Relaxed structures from a DFT study of SiMe3(NHSiMe3) adsorbed on bare Mo(110)

They can include metastable forms and reference structures, such as a clean host or a free molecule. Learned potentials proposed many of the starting structures, and made any amorphous part.

A slab (C6H19Mo64NSi2), relaxed in r2SCAN+rVV10 with the first 32 atoms held:
92
Lattice="10.8912 0 0 -3.6304 10.2683 0 0 0 31" pbc="T T F"
Mo 0.908 1.284 5
Mo 3.63 1.284 5
Mo 6.353 1.284 5
Mo 9.076 1.284 5
Mo 0 3.851 5
Mo 2.723 3.851 5
Mo 5.446 3.851 5
Mo 8.168 3.851 5
Mo -0.908 6.418 5
Mo 1.815 6.418 5
Mo 4.538 6.418 5
Mo 7.261 6.418 5
Mo -1.815 8.985 5
Mo 0.908 8.985 5
Mo 3.63 8.985 5
Mo 6.353 8.985 5
Mo 0 0 7.223
Mo 2.723 0 7.223
Mo 5.446 0 7.223
Mo 8.168 0 7.223
Mo -0.908 2.567 7.223
Mo 1.815 2.567 7.223
Mo 4.538 2.567 7.223
Mo 7.261 2.567 7.223
Mo -1.815 5.134 7.223
Mo 0.908 5.134 7.223
Mo 3.63 5.134 7.223
Mo 6.353 5.134 7.223
Mo -2.723 7.701 7.223
Mo 0 7.701 7.223
Mo 2.723 7.701 7.223
Mo 5.446 7.701 7.223
Mo 6.353 1.283 9.441
Mo 8.169 3.852 9.44
Mo -0.907 6.415 9.438
Mo 0.909 8.984 9.441
Mo 0.907 1.28 9.456
Mo 3.623 1.286 9.453
Mo 9.07 1.289 9.454
Mo 0.008 3.846 9.459
Mo 2.725 3.855 9.463
Mo 5.433 3.86 9.464
Mo 1.827 6.409 9.466
Mo 4.533 6.415 9.462
Mo 7.255 6.424 9.452
Mo -1.81 8.981 9.451
Mo 3.636 8.978 9.459
Mo 6.354 8.989 9.454
Mo 0.001 0 11.572
Mo 5.447 0 11.597
Mo 8.156 0.021 11.574
Mo 4.562 2.553 11.555
Mo 7.258 2.565 11.607
Mo 9.955 2.571 11.567
Mo 6.374 5.111 11.554
Mo 9.07 5.134 11.59
Mo 0.889 5.152 11.564
Mo -2.694 7.696 11.564
Mo 0.001 7.705 11.593
Mo 2.703 7.716 11.566
Mo 5.448 7.711 11.648
Mo -0.895 10.25 11.571
Mo 1.82 2.548 11.651
Mo 3.618 5.145 11.728
H 1.021 2.934 13.633
H 6.251 7.058 13.603
H 4.71 8.099 13.732
H 2.702 2.177 13.797
H 4.413 4.272 14.075
C 1.862 2.673 14.323
C 5.487 7.518 14.277
N 3.746 5.006 14.353
H 0.764 5.902 14.387
H 6.032 8.238 14.893
H 1.438 1.922 14.995
Si 2.392 4.224 15.219
C 0.929 5.368 15.331
Si 4.674 6.197 15.31
H 0.029 4.776 15.524
H 6.685 4.789 15.461
H 2.804 7.708 15.883
H 1.015 6.115 16.12
C 6.042 5.286 16.195
C 3.553 7.155 16.456
H 3.701 2.862 16.823
H 6.668 5.984 16.757
C 2.926 3.627 16.915
H 5.674 4.526 16.886
H 4.175 7.895 16.968
H 3.041 6.571 17.218
H 2.067 3.161 17.405
H 3.301 4.405 17.58

A slab (C6H19Mo64NSi2), relaxed in r2SCAN+rVV10 with the first 32 atoms held:
92
Lattice="10.8912 0 0 -3.6304 10.2683 0 0 0 31" pbc="T T F"
Mo 0.908 1.284 5
Mo 3.63 1.284 5
Mo 6.353 1.284 5
Mo 9.076 1.284 5
Mo 0 3.851 5
Mo 2.723 3.851 5
Mo 5.446 3.851 5
Mo 8.168 3.851 5
Mo -0.908 6.418 5
Mo 1.815 6.418 5
Mo 4.538 6.418 5
Mo 7.261 6.418 5
Mo -1.815 8.985 5
Mo 0.908 8.985 5
Mo 3.63 8.985 5
Mo 6.353 8.985 5
Mo 0 0 7.223
Mo 2.723 0 7.223
Mo 5.446 0 7.223
Mo 8.168 0 7.223
Mo -0.908 2.567 7.223
Mo 1.815 2.567 7.223
Mo 4.538 2.567 7.223
Mo 7.261 2.567 7.223
Mo -1.815 5.134 7.223
Mo 0.908 5.134 7.223
Mo 3.63 5.134 7.223
Mo 6.353 5.134 7.223
Mo -2.723 7.701 7.223
Mo 0 7.701 7.223
Mo 2.723 7.701 7.223
Mo 5.446 7.701 7.223
Mo 6.353 1.282 9.441
Mo 8.168 3.852 9.441
Mo -0.907 6.415 9.438
Mo 0.909 8.984 9.44
Mo 0.907 1.28 9.456
Mo 3.624 1.286 9.452
Mo 9.07 1.289 9.454
Mo 0.009 3.846 9.46
Mo 2.724 3.855 9.464
Mo 5.433 3.86 9.465
Mo 1.827 6.408 9.467
Mo 4.534 6.414 9.462
Mo 7.254 6.424 9.451
Mo -1.811 8.981 9.451
Mo 3.636 8.977 9.459
Mo 6.355 8.989 9.454
Mo 0.001 -0.001 11.572
Mo 5.447 0.001 11.596
Mo 8.156 0.023 11.573
Mo 1.817 2.545 11.649
Mo 4.564 2.554 11.554
Mo 7.26 2.565 11.608
Mo 9.957 2.568 11.568
Mo 0.89 5.148 11.571
Mo 6.371 5.111 11.556
Mo 9.065 5.133 11.586
Mo -2.696 7.696 11.565
Mo 0 7.707 11.588
Mo 2.704 7.718 11.564
Mo 5.453 7.707 11.647
Mo -0.894 10.249 11.569
Mo 3.618 5.144 11.729
H 6.216 7.015 13.642
H 1.042 2.727 13.684
H 4.746 8.157 13.697
H 2.801 2.193 13.785
H 4.397 4.321 14.128
H 0.7 5.866 14.152
C 1.937 2.607 14.341
N 3.694 5.039 14.347
C 5.463 7.533 14.279
H 6.028 8.231 14.903
H 1.641 1.831 15.052
C 0.796 5.321 15.103
Si 2.313 4.243 15.161
H -0.096 4.695 15.2
Si 4.511 6.304 15.308
H 2.538 7.774 15.502
H 6.492 4.94 15.821
H 0.769 6.07 15.895
C 3.247 7.337 16.211
C 5.764 5.49 16.427
H 3.778 8.167 16.687
C 2.714 3.806 16.94
H 3.538 3.089 16.993
H 6.318 6.247 16.988
H 2.682 6.82 16.985
H 5.326 4.792 17.14
H 1.834 3.322 17.375
H 2.965 4.657 17.574

A slab (C6H19Mo64NSi2), relaxed in r2SCAN+rVV10 with the first 32 atoms held:
92
Lattice="10.8912 0 0 -3.6304 10.2683 0 0 0 31" pbc="T T F"
Mo 0.908 1.284 5
Mo 3.63 1.284 5
Mo 6.353 1.284 5
Mo 9.076 1.284 5
Mo 0 3.851 5
Mo 2.723 3.851 5
Mo 5.446 3.851 5
Mo 8.168 3.851 5
Mo -0.908 6.418 5
Mo 1.815 6.418 5
Mo 4.538 6.418 5
Mo 7.261 6.418 5
Mo -1.815 8.985 5
Mo 0.908 8.985 5
Mo 3.63 8.985 5
Mo 6.353 8.985 5
Mo 0 0 7.223
Mo 2.723 0 7.223
Mo 5.446 0 7.223
Mo 8.168 0 7.223
Mo -0.908 2.567 7.223
Mo 1.815 2.567 7.223
Mo 4.538 2.567 7.223
Mo 7.261 2.567 7.223
Mo -1.815 5.134 7.223
Mo 0.908 5.134 7.223
Mo 3.63 5.134 7.223
Mo 6.353 5.134 7.223
Mo -2.723 7.701 7.223
Mo 0 7.701 7.223
Mo 2.723 7.701 7.223
Mo 5.446 7.701 7.223
Mo 3.63 1.284 9.441
Mo 5.444 3.851 9.44
Mo 7.261 6.42 9.438
Mo -1.815 8.983 9.441
Mo 0.913 1.278 9.454
Mo 6.36 1.281 9.452
Mo 9.077 1.287 9.456
Mo -0.002 3.846 9.454
Mo 2.717 3.857 9.459
Mo 8.164 3.854 9.451
Mo -0.901 6.411 9.451
Mo 1.819 6.421 9.462
Mo 4.526 6.427 9.467
Mo 0.921 8.975 9.465
Mo 3.63 8.98 9.464
Mo 6.344 8.989 9.46
Mo 2.724 0.001 11.607
Mo 5.42 0.012 11.554
Mo 8.167 0.021 11.65
Mo 1.828 2.543 11.573
Mo -0.909 2.567 11.572
Mo 4.536 2.566 11.597
Mo 7.247 2.586 11.569
Mo 0.901 5.127 11.646
Mo 3.649 5.117 11.564
Mo 6.353 5.128 11.588
Mo 9.049 5.139 11.565
Mo -2.712 7.702 11.586
Mo -0.018 7.724 11.556
Mo 5.463 7.686 11.569
Mo -3.604 10.266 11.568
Mo 2.736 7.691 11.732
H 0.134 5.806 13.638
H 1.617 4.68 13.695
H 5.314 10.085 13.678
H 7.193 0.378 13.788
H 1.952 8.515 14.121
H 5.627 6.936 14.198
C 0.893 5.297 14.276
N 2.655 7.796 14.343
C 4.423 10.22 14.34
H 0.335 4.593 14.9
H 8.368 0.724 15.047
C 5.541 7.506 15.134
H 6.437 8.129 15.208
Si 4.03 8.592 15.167
Si 1.83 6.535 15.305
H 3.805 5.071 15.533
H -0.158 7.901 15.787
H 5.567 6.781 15.948
C 3.087 5.511 16.23
C 0.564 7.356 16.404
H 2.552 4.684 16.705
C 3.606 9.048 16.937
H 3.641 6.036 17.007
H 0.005 6.602 16.965
H 2.785 9.77 16.97
H 0.993 8.059 17.118
H 4.482 9.532 17.379
H 3.341 8.205 17.575

A slab (C6H19Mo64NSi2), relaxed in r2SCAN+rVV10 with the first 32 atoms held:
92
Lattice="10.8912 0 0 -3.6304 10.2683 0 0 0 31" pbc="T T F"
Mo 0.908 1.284 5
Mo 3.63 1.284 5
Mo 6.353 1.284 5
Mo 9.076 1.284 5
Mo 0 3.851 5
Mo 2.723 3.851 5
Mo 5.446 3.851 5
Mo 8.168 3.851 5
Mo -0.908 6.418 5
Mo 1.815 6.418 5
Mo 4.538 6.418 5
Mo 7.261 6.418 5
Mo -1.815 8.985 5
Mo 0.908 8.985 5
Mo 3.63 8.985 5
Mo 6.353 8.985 5
Mo 0 0 7.223
Mo 2.723 0 7.223
Mo 5.446 0 7.223
Mo 8.168 0 7.223
Mo -0.908 2.567 7.223
Mo 1.815 2.567 7.223
Mo 4.538 2.567 7.223
Mo 7.261 2.567 7.223
Mo -1.815 5.134 7.223
Mo 0.908 5.134 7.223
Mo 3.63 5.134 7.223
Mo 6.353 5.134 7.223
Mo -2.723 7.701 7.223
Mo 0 7.701 7.223
Mo 2.723 7.701 7.223
Mo 5.446 7.701 7.223
Mo 9.085 1.285 9.448
Mo 0.003 3.847 9.443
Mo -0.902 6.415 9.447
Mo 7.255 6.421 9.447
Mo 3.629 8.981 9.45
Mo 0.912 1.285 9.453
Mo 3.633 1.286 9.457
Mo 6.354 1.283 9.454
Mo 2.722 3.857 9.47
Mo 5.424 3.866 9.475
Mo 8.16 3.854 9.45
Mo 1.836 6.4 9.462
Mo 4.543 6.406 9.465
Mo -1.821 8.986 9.455
Mo 0.904 8.986 9.455
Mo 6.347 8.985 9.453
Mo 7.282 2.533 11.548
Mo -1.815 5.134 11.527
Mo 8.165 -0.001 11.604
Mo 1.793 2.537 11.573
Mo 4.523 2.549 11.602
Mo 9.976 2.551 11.582
Mo 0.915 5.116 11.621
Mo 6.353 5.165 11.63
Mo -2.717 7.721 11.577
Mo -0.014 7.733 11.558
Mo 2.746 7.717 11.565
Mo 5.448 7.732 11.58
Mo -0.913 10.265 11.597
Mo 1.822 10.252 11.577
Mo 7.256 10.265 11.597
Mo 3.616 5.128 11.753
H 7.067 4.46 13.593
H 0.329 4.616 13.671
H 0.884 6.377 13.693
H 4.223 2.235 13.942
H 6.386 6.115 13.934
H 3.862 6.144 14.241
C 0.655 5.48 14.299
H 5.928 2.091 14.434
C 6.583 5.118 14.36
N 3.639 5.15 14.362
C 4.956 2.495 14.73
H -0.224 5.729 14.899
H 1.905 2.566 14.982
Si 5.054 4.327 15.071
H 7.378 5.264 15.097
Si 2.136 5.007 15.315
H 4.621 1.931 15.605
C 1.903 3.237 15.848
H 0.916 3.153 16.313
H 2.304 7.229 16.37
H 2.637 2.871 16.565
C 2.175 6.21 16.745
C 5.191 4.565 16.927
H 5.306 5.617 17.196
H 6.098 4.044 17.251
H 1.217 6.181 17.271
H 4.359 4.153 17.498
H 2.963 6.017 17.472

A slab (C6H19Mo64NSi2), relaxed in r2SCAN+rVV10 with the first 32 atoms held:
92
Lattice="10.8912 0 0 -3.6304 10.2683 0 0 0 31" pbc="T T F"
Mo 0.908 1.284 5
Mo 3.63 1.284 5
Mo 6.353 1.284 5
Mo 9.076 1.284 5
Mo 0 3.851 5
Mo 2.723 3.851 5
Mo 5.446 3.851 5
Mo 8.168 3.851 5
Mo -0.908 6.418 5
Mo 1.815 6.418 5
Mo 4.538 6.418 5
Mo 7.261 6.418 5
Mo -1.815 8.985 5
Mo 0.908 8.985 5
Mo 3.63 8.985 5
Mo 6.353 8.985 5
Mo 0 0 7.223
Mo 2.723 0 7.223
Mo 5.446 0 7.223
Mo 8.168 0 7.223
Mo -0.908 2.567 7.223
Mo 1.815 2.567 7.223
Mo 4.538 2.567 7.223
Mo 7.261 2.567 7.223
Mo -1.815 5.134 7.223
Mo 0.908 5.134 7.223
Mo 3.63 5.134 7.223
Mo 6.353 5.134 7.223
Mo -2.723 7.701 7.223
Mo 0 7.701 7.223
Mo 2.723 7.701 7.223
Mo 5.446 7.701 7.223
Mo 0.002 3.85 9.449
Mo 7.258 6.418 9.449
Mo 0.912 1.284 9.455
Mo 3.634 1.288 9.453
Mo 6.357 1.281 9.457
Mo 9.082 1.285 9.453
Mo 2.714 3.861 9.464
Mo 5.44 3.857 9.458
Mo 8.162 3.855 9.454
Mo -0.898 6.411 9.458
Mo 1.82 6.411 9.456
Mo 4.545 6.408 9.464
Mo -1.82 8.982 9.453
Mo 0.904 8.987 9.453
Mo 3.627 8.981 9.454
Mo 6.35 8.985 9.456
Mo 5.444 0.002 11.587
Mo 1.81 2.54 11.57
Mo 7.269 2.54 11.565
Mo 9.973 2.548 11.578
Mo 4.526 2.554 11.579
Mo -1.816 5.133 11.55
Mo 3.634 5.141 11.616
Mo 6.349 5.137 11.645
Mo -2.718 7.712 11.585
Mo -0.006 7.727 11.566
Mo 2.731 7.721 11.575
Mo 5.454 7.723 11.577
Mo -0.908 10.264 11.597
Mo 4.539 10.262 11.602
Mo 7.258 10.265 11.594
Mo 0.902 5.122 11.655
H 6.356 4.169 13.631
H 0.367 5.839 13.738
H 1.367 4.306 13.853
H 6.588 5.917 14.13
H 4.096 6.432 14.296
C 0.852 5.105 14.421
H 1.961 8.243 14.397
H 4.158 2.573 14.513
C 6.481 4.882 14.483
N 3.729 5.686 14.887
H 0.035 4.624 14.965
H 7.421 4.599 14.961
C 1.806 7.843 15.407
C 4.413 2.885 15.534
Si 2.123 6.009 15.478
Si 4.966 4.666 15.566
H 0.774 8.078 15.681
H 5.201 2.219 15.894
H 2.473 8.388 16.08
H 3.527 2.713 16.151
C 1.922 5.394 17.231
H 2.158 4.333 17.341
C 5.445 5.144 17.311
H 5.698 6.205 17.374
H 0.88 5.527 17.536
H 6.324 4.572 17.623
H 2.545 5.956 17.929
H 4.651 4.942 18.031

A slab (C6H19Mo64NSi2), relaxed in rev-vdW-DF2 with the first 32 atoms held:
92
Lattice="10.9054 0 0 -3.6351 10.2817 0 0 0 31.0403" pbc="T T F"
Mo 0.909 1.286 5.006
Mo 3.635 1.286 5.006
Mo 6.361 1.286 5.006
Mo 9.088 1.286 5.006
Mo 0 3.856 5.006
Mo 2.727 3.856 5.006
Mo 5.453 3.856 5.006
Mo 8.179 3.856 5.006
Mo -0.909 6.426 5.006
Mo 1.817 6.426 5.006
Mo 4.544 6.426 5.006
Mo 7.27 6.426 5.006
Mo -1.817 8.997 5.006
Mo 0.909 8.997 5.006
Mo 3.635 8.997 5.006
Mo 6.361 8.997 5.006
Mo 0 0 7.232
Mo 2.727 0 7.232
Mo 5.453 0 7.232
Mo 8.179 0 7.232
Mo -0.909 2.57 7.232
Mo 1.817 2.57 7.232
Mo 4.544 2.57 7.232
Mo 7.27 2.57 7.232
Mo -1.817 5.141 7.232
Mo 0.909 5.141 7.232
Mo 3.635 5.141 7.232
Mo 6.361 5.141 7.232
Mo -2.727 7.711 7.232
Mo 0 7.711 7.232
Mo 2.727 7.711 7.232
Mo 5.453 7.711 7.232
Mo 7.27 6.428 9.449
Mo 0.915 1.28 9.464
Mo 3.635 1.286 9.452
Mo 6.369 1.283 9.463
Mo 9.088 1.288 9.466
Mo -0.001 3.852 9.464
Mo 2.719 3.861 9.469
Mo 5.451 3.856 9.452
Mo 8.174 3.859 9.462
Mo -0.903 6.418 9.462
Mo 1.823 6.43 9.473
Mo 4.532 6.435 9.476
Mo -1.818 8.995 9.451
Mo 0.922 8.987 9.475
Mo 3.632 8.991 9.474
Mo 6.354 9.002 9.469
Mo 2.728 0.002 11.62
Mo 5.43 0.011 11.567
Mo 1.829 2.548 11.587
Mo 4.543 2.57 11.61
Mo 7.259 2.59 11.583
Mo 9.996 2.57 11.587
Mo 3.654 5.129 11.58
Mo 6.36 5.138 11.607
Mo 9.059 5.144 11.576
Mo -2.721 7.712 11.602
Mo -0.017 7.735 11.565
Mo 5.468 7.695 11.576
Mo -3.607 10.279 11.58
Mo 8.175 0.019 11.661
Mo 0.906 5.131 11.657
Mo 2.741 7.698 11.751
H 0.089 5.776 13.622
H 1.649 4.737 13.745
H 5.339 9.957 13.659
H 7.266 0.404 13.818
H 1.933 8.582 14.089
C 0.861 5.314 14.296
H 5.662 7.022 14.372
N 2.607 7.843 14.372
C 4.483 10.202 14.35
H 0.318 4.581 14.916
H 8.528 0.683 15.032
Si 3.97 8.635 15.244
Si 1.671 6.643 15.337
C 5.447 7.493 15.349
H -0.346 8.071 15.482
H 6.335 8.086 15.623
H 3.544 5.115 15.922
H 5.334 6.689 16.087
C 0.295 7.561 16.221
C 2.792 5.68 16.495
H -0.342 6.856 16.778
H 0.667 8.318 16.926
H 2.639 9.98 16.869
H 2.159 4.942 17.016
C 3.435 9.223 16.954
H 3.309 6.271 17.26
H 4.297 9.707 17.44
H 3.078 8.43 17.626

A slab (C6H19Mo64NSi2), relaxed in vdW-DF2 with the first 32 atoms held:
92
Lattice="11.1831 0 0 -3.7277 10.5435 0 0 0 31.8308" pbc="T T F"
Mo 0.932 1.318 5.134
Mo 3.727 1.318 5.134
Mo 6.523 1.318 5.134
Mo 9.319 1.318 5.134
Mo 0 3.954 5.134
Mo 2.796 3.954 5.134
Mo 5.592 3.954 5.134
Mo 8.387 3.954 5.134
Mo -0.932 6.59 5.134
Mo 1.864 6.59 5.134
Mo 4.66 6.59 5.134
Mo 7.456 6.59 5.134
Mo -1.864 9.226 5.134
Mo 0.932 9.226 5.134
Mo 3.727 9.226 5.134
Mo 6.523 9.226 5.134
Mo 0 0 7.417
Mo 2.796 0 7.417
Mo 5.592 0 7.417
Mo 8.387 0 7.417
Mo -0.932 2.636 7.417
Mo 1.864 2.636 7.417
Mo 4.66 2.636 7.417
Mo 7.456 2.636 7.417
Mo -1.864 5.272 7.417
Mo 0.932 5.272 7.417
Mo 3.727 5.272 7.417
Mo 6.523 5.272 7.417
Mo -2.796 7.907 7.417
Mo 0 7.907 7.417
Mo 2.796 7.907 7.417
Mo 5.592 7.907 7.417
Mo 0.932 1.316 9.713
Mo 3.728 1.318 9.71
Mo 6.523 1.319 9.708
Mo 9.32 1.32 9.712
Mo 0.001 3.955 9.713
Mo 2.797 3.956 9.712
Mo 5.593 3.953 9.709
Mo 8.387 3.954 9.71
Mo -0.932 6.589 9.708
Mo 1.863 6.59 9.714
Mo 4.662 6.591 9.713
Mo 7.455 6.59 9.709
Mo -1.864 9.226 9.709
Mo 0.932 9.227 9.71
Mo 3.726 9.223 9.711
Mo 6.523 9.224 9.711
Mo 0.005 0.004 11.896
Mo 2.797 0.001 11.902
Mo 5.59 0.002 11.898
Mo 8.386 0.008 11.89
Mo 1.866 2.63 11.895
Mo 4.661 2.633 11.9
Mo 7.454 2.638 11.9
Mo 10.25 2.634 11.898
Mo 0.93 5.271 11.908
Mo 3.734 5.268 11.891
Mo 6.526 5.267 11.895
Mo 9.314 5.272 11.893
Mo -2.788 7.909 11.894
Mo -0.002 7.915 11.893
Mo 2.79 7.909 11.896
Mo 5.596 7.91 11.905
H 1.21 5.301 14.587
H 5.397 8.334 14.596
H 3.176 10.517 15.111
H 4.224 4.903 15.297
H 1.99 7.997 15.625
C 0.942 5.301 15.652
C 5.593 8.281 15.677
H 0.053 5.929 15.771
H 0.667 4.276 15.918
H 5.947 7.27 15.896
H 6.406 8.981 15.896
N 2.707 7.592 16.222
C 3.439 10.45 16.173
H 7.959 0.64 16.357
C 3.936 4.865 16.354
H 3.752 3.817 16.612
Si 4.005 8.704 16.63
Si 2.4 5.924 16.686
H 6.289 0.208 16.752
H 4.796 5.2 16.943
C 1.953 5.774 18.522
C 4.411 8.598 18.477
H 5.204 9.306 18.734
H 1.726 4.736 18.783
H 1.073 6.379 18.761
H 4.763 7.601 18.758
H 3.538 8.829 19.093
H 2.769 6.107 19.169
